Relaxed surfaces of Ta6S (P-1)

Miller indices refer to the conventional cell with roughly a = 5.2 Å, b = 7.5 Å, c = 7.5 Å, alpha = 113.8°, beta = 98.4°, gamma = 109.2°. A slab's termination, or an adsorbate's site, needn't be the most stable one. Unless it was free, the lattice is the bulk crystal's, which may come from another functional.

A (20-1) slab (10 S and 60 Ta atoms), relaxed in r2SCAN+rVV10:
70
Lattice="7.5305 0 0 -0.2678 13.0444 0 0 0 27.1214" pbc="T T F"
S 2.924 10.288 7.511
Ta 3.61 4.309 7.841
Ta 4.946 8.958 8.137
Ta 5.642 6.105 8.437
Ta 0.623 10.58 8.439
Ta 1.849 0.572 8.512
Ta 2.923 6.85 8.459
Ta 6.486 12.823 8.529
Ta 4.69 1.894 9.213
Ta 0.971 4.895 9.211
Ta -0.097 7.804 9.234
Ta 3.585 12.057 9.215
S 6.121 3.901 9.439
S 2.365 2.817 9.46
Ta 2.599 9.348 9.927
Ta 5.862 10.487 10.117
Ta 0.121 2.091 10.212
Ta 3.846 4.698 10.483
Ta 4.759 7.603 10.721
Ta 0.86 12.158 10.786
Ta 5.861 0.167 11.038
Ta 1.959 6.744 11.038
Ta 2.992 1.194 11.426
Ta 6.649 5.711 11.444
Ta 0.064 8.767 11.798
Ta 3.67 11.347 11.951
Ta 5.537 2.869 12.124
Ta 1.338 4.084 12.259
S 5.214 9.466 12.338
S 1.456 10.574 12.63
Ta 2.977 8.678 12.925
Ta 0.275 1.13 13.009
Ta 3.908 5.839 13.108
Ta 6.608 11.313 13.073
Ta 4.982 0.287 13.561
Ta 1.083 6.81 13.561
Ta 3.089 2.306 14.048
Ta 5.789 7.78 14.013
Ta 1.89 12.489 14.112
Ta 6.72 4.941 14.196
S 0.71 3.046 14.491
S 4.482 4.153 14.783
Ta 0.828 9.535 14.862
Ta 4.159 10.75 14.997
Ta 6.026 2.272 15.17
Ta 2.102 4.852 15.324
Ta 3.047 7.909 15.678
Ta 6.705 12.425 15.695
Ta 4.103 0.408 16.084
Ta 0.207 6.875 16.083
Ta 1.306 1.461 16.335
Ta 4.938 6.017 16.401
Ta 5.851 8.921 16.638
Ta 2.044 11.528 16.909
Ta 3.834 3.133 17.004
Ta 7.097 4.271 17.194
S 3.576 9.718 17.682
S -0.199 10.802 17.661
Ta 6.112 1.563 17.907
Ta 2.263 5.815 17.887
Ta 1.195 8.724 17.91
Ta 5.006 11.725 17.909
Ta 0.584 0.002 18.61
Ta 3.21 0.796 18.593
Ta 1.543 3.039 18.682
Ta 6.774 6.769 18.662
Ta 4.055 7.514 18.684
Ta 4.75 4.661 18.985
Ta 6.086 9.31 19.281
S 6.772 3.332 19.61

A (101) slab (16 S and 96 Ta atoms), relaxed in r2SCAN+rVV10 with the first 42 atoms held:
112
Lattice="9.7759 0 0 2.081 14.9165 0 0 0 28.2064" pbc="T T F"
Ta 1.836 2.538 11.66
Ta 2.876 9.996 11.66
S 6.187 3.577 11.819
S 7.228 11.035 11.819
Ta 6.866 1.219 11.971
Ta 8.655 3.825 11.963
Ta 7.907 8.677 11.971
Ta 9.695 11.283 11.963
Ta 3.894 4.554 12.47
Ta 4.934 12.012 12.47
Ta 6.584 5.906 12.694
Ta 7.624 13.364 12.694
Ta 9.397 6.563 12.961
Ta 10.437 14.021 12.961
Ta 2.434 7.22 13.228
Ta 3.475 14.678 13.228
Ta 4.084 1.113 13.452
Ta 5.124 8.572 13.452
Ta 9.098 1.843 13.959
Ta 1.111 4.449 13.952
Ta 10.139 9.301 13.959
Ta 2.152 11.907 13.952
S 1.79 2.091 14.103
S 2.831 9.549 14.103
Ta 6.142 3.13 14.262
Ta 7.182 10.588 14.262
Ta 6.664 0.198 14.624
Ta 7.704 7.657 14.624
Ta 8.227 4.725 14.987
Ta 9.267 12.183 14.987
S 2.802 5.764 15.146
S 3.843 13.223 15.146
Ta 3.481 3.406 15.297
Ta 5.27 6.012 15.29
Ta 4.522 10.864 15.297
Ta 6.31 13.471 15.29
Ta 10.284 6.742 15.797
Ta 11.325 14.2 15.797
Ta 2.158 0.636 16.02
Ta 3.199 8.094 16.02
Ta 4.971 1.292 16.288
Ta 6.012 8.75 16.288
Ta 3.948 6.336 7.932
S 10.215 13.109 7.862
Ta 5.162 13.779 7.921
Ta 5.96 10.47 8.032
Ta 4.864 3.084 8.07
S 10.6 9.041 8.302
S 9.485 1.547 8.356
Ta 5.065 0.37 8.528
Ta 6.059 7.742 8.521
Ta 1.335 6.65 8.732
Ta 2.518 14.061 8.691
Ta 2.266 1.601 8.813
Ta 3.306 9.093 8.813
Ta 8.286 9.417 9.264
Ta 10.972 11.251 9.337
Ta 9.986 3.748 9.377
Ta 7.283 2.538 9.493
Ta 2.995 4.328 9.51
Ta 4.084 11.787 9.509
Ta 6.881 12.426 9.845
Ta 5.786 5.035 9.879
Ta 8.5 6.295 10.171
Ta 9.57 13.815 10.194
Ta 5.523 9.712 10.647
Ta 4.472 2.253 10.668
Ta 3.703 7.081 10.696
Ta 4.767 14.522 10.694
Ta 9.555 0.922 10.887
S 6.17 7.374 10.889
Ta 10.597 8.386 10.896
S 7.25 14.802 10.854
Ta 1.326 5.445 11.289
Ta 2.385 12.895 11.28
Ta 7.834 1.9 16.649
Ta 8.875 9.35 16.655
Ta 0.689 3.325 16.817
Ta 1.718 10.803 16.828
Ta 5.679 4.033 17.234
Ta 7.559 6.697 17.302
Ta 6.722 11.487 17.259
Ta 8.611 14.17 17.315
S 8.19 4.33 17.424
S 9.228 11.793 17.435
Ta 2.76 5.315 17.562
Ta 3.783 12.771 17.577
Ta 3.192 2.429 17.925
Ta 4.217 9.877 17.921
Ta 4.871 6.94 18.436
Ta 5.92 14.399 18.35
Ta 0.897 0.749 18.608
Ta 1.902 8.188 18.571
Ta 9.937 5.62 18.661
Ta 10.932 13.081 18.711
S 8.061 0.57 18.945
S 9.081 7.985 18.948
Ta 5.775 1.746 19.002
Ta 6.803 9.173 19.028
Ta 8.704 2.889 19.273
Ta 9.71 10.307 19.271
Ta 6.899 5.114 19.522
Ta 7.974 12.534 19.576
Ta 1.558 3.615 19.804
Ta 4.334 4.11 19.813
Ta 2.55 11.047 19.799
Ta 5.349 11.533 19.854
Ta 2.701 6.219 20.256
Ta 3.616 13.631 20.27
Ta 3.214 1.268 20.41
Ta 4.238 8.777 20.388
S 6.102 13.737 20.866

A (1-21) slab (16 S and 96 Ta atoms), relaxed in r2SCAN+rVV10:
112
Lattice="9.7759 0 0 -3.931 14.6657 0 0 0 28.4341" pbc="T T F"
S 2.701 0.325 7.311
S 0.693 7.568 7.306
Ta 4.257 13.888 7.638
Ta 3.688 10.61 7.849
Ta 5.675 3.123 7.857
Ta 5.009 0.593 8.221
Ta 2.872 2.683 8.418
Ta 2.863 8.103 8.394
Ta 0.799 10.007 8.433
Ta 1.525 5.481 8.648
Ta -0.587 12.939 8.758
Ta 0.794 0.208 8.939
Ta 4.443 5.346 8.939
Ta 2.418 12.653 8.988
S 7.696 3.032 9.174
Ta -0.941 7.498 9.158
S 5.701 10.234 9.173
Ta 0.327 2.905 9.754
Ta -1.662 10.214 9.833
Ta 5.277 12.601 9.838
Ta 7.546 0.617 9.854
Ta 7.133 5.33 9.875
Ta 5.582 7.871 10.004
Ta 5.263 2.771 10.456
Ta 3.323 10.15 10.467
Ta 2.942 6.947 10.72
Ta 0.968 14.325 10.718
Ta 2.766 4.192 10.81
Ta 0.776 11.559 10.83
Ta 2.552 1.317 10.913
Ta 0.644 8.715 10.977
Ta 0.124 5.61 11.127
Ta -1.85 12.97 11.233
Ta 9.613 0.525 11.719
Ta 7.972 3.098 11.777
Ta 7.666 7.842 11.794
Ta 6.008 10.417 11.827
Ta 5.151 5.483 12.019
Ta 3.201 12.832 12.008
S 7.57 5.406 12.347
S 5.624 12.764 12.339
Ta 1.051 3.118 12.532
Ta -0.901 10.447 12.588
S 4.179 0.783 12.741
S 2.237 8.11 12.768
Ta 6.657 0.799 12.998
Ta 4.708 8.114 13.018
Ta 3.843 3.136 13.188
Ta 1.91 10.483 13.206
Ta 2.22 5.716 13.349
Ta 0.243 13.059 13.367
Ta 1.92 0.625 13.883
Ta -0.454 4.938 13.993
Ta -0.019 7.952 13.971
Ta -2.431 12.241 14.038
Ta 9.123 2.092 14.194
Ta 7.159 9.413 14.24
Ta 6.96 6.567 14.441
Ta 5.007 13.93 14.396
Ta 6.526 3.554 14.463
Ta 4.587 10.88 14.551
Ta 4.287 5.79 15.085
Ta 2.332 13.113 15.067
Ta 4.596 1.023 15.228
Ta 2.663 8.37 15.246
Ta 1.798 3.392 15.416
Ta -0.151 10.707 15.436
S 4.27 3.395 15.666
S 2.328 10.723 15.693
Ta 7.408 1.059 15.846
Ta 5.455 8.388 15.902
S -1.064 6.1 16.087
S -3.048 13.408 16.096
Ta 1.356 6.023 16.415
Ta -0.626 13.34 16.426
Ta 0.498 1.089 16.607
Ta 8.617 3.664 16.64
Ta -1.465 8.408 16.657
Ta 6.67 10.981 16.715
Ta 4.426 13.202 17.201
Ta 6.382 5.896 17.307
Ta 5.862 2.791 17.457
Ta 3.954 10.189 17.521
Ta 3.741 7.314 17.624
Ta 1.8 14.612 17.604
Ta 3.564 4.559 17.714
Ta 1.608 11.846 17.716
Ta 3.183 1.356 17.967
Ta 1.244 8.735 17.978
Ta 0.924 3.634 18.43
Ta 8.169 1.292 18.601
Ta -0.627 6.176 18.559
Ta -1.039 10.889 18.58
Ta -2.702 13.57 18.596
Ta 6.18 8.601 18.68
S 0.805 1.271 19.261
Ta 7.447 4.008 19.276
S -1.189 8.474 19.26
Ta 0.157 13.519 19.446
Ta 2.064 6.16 19.495
Ta 5.713 11.298 19.495
Ta 3.163 13.232 19.676
Ta 4.981 6.025 19.786
Ta 5.707 1.498 20.001
Ta 3.643 3.403 20.04
Ta 3.634 8.823 20.016
Ta 1.497 10.913 20.213
Ta 2.819 0.895 20.585
Ta 0.832 8.383 20.577
Ta -1.682 12.283 20.796
S 5.814 3.937 21.128
S 3.805 11.181 21.123
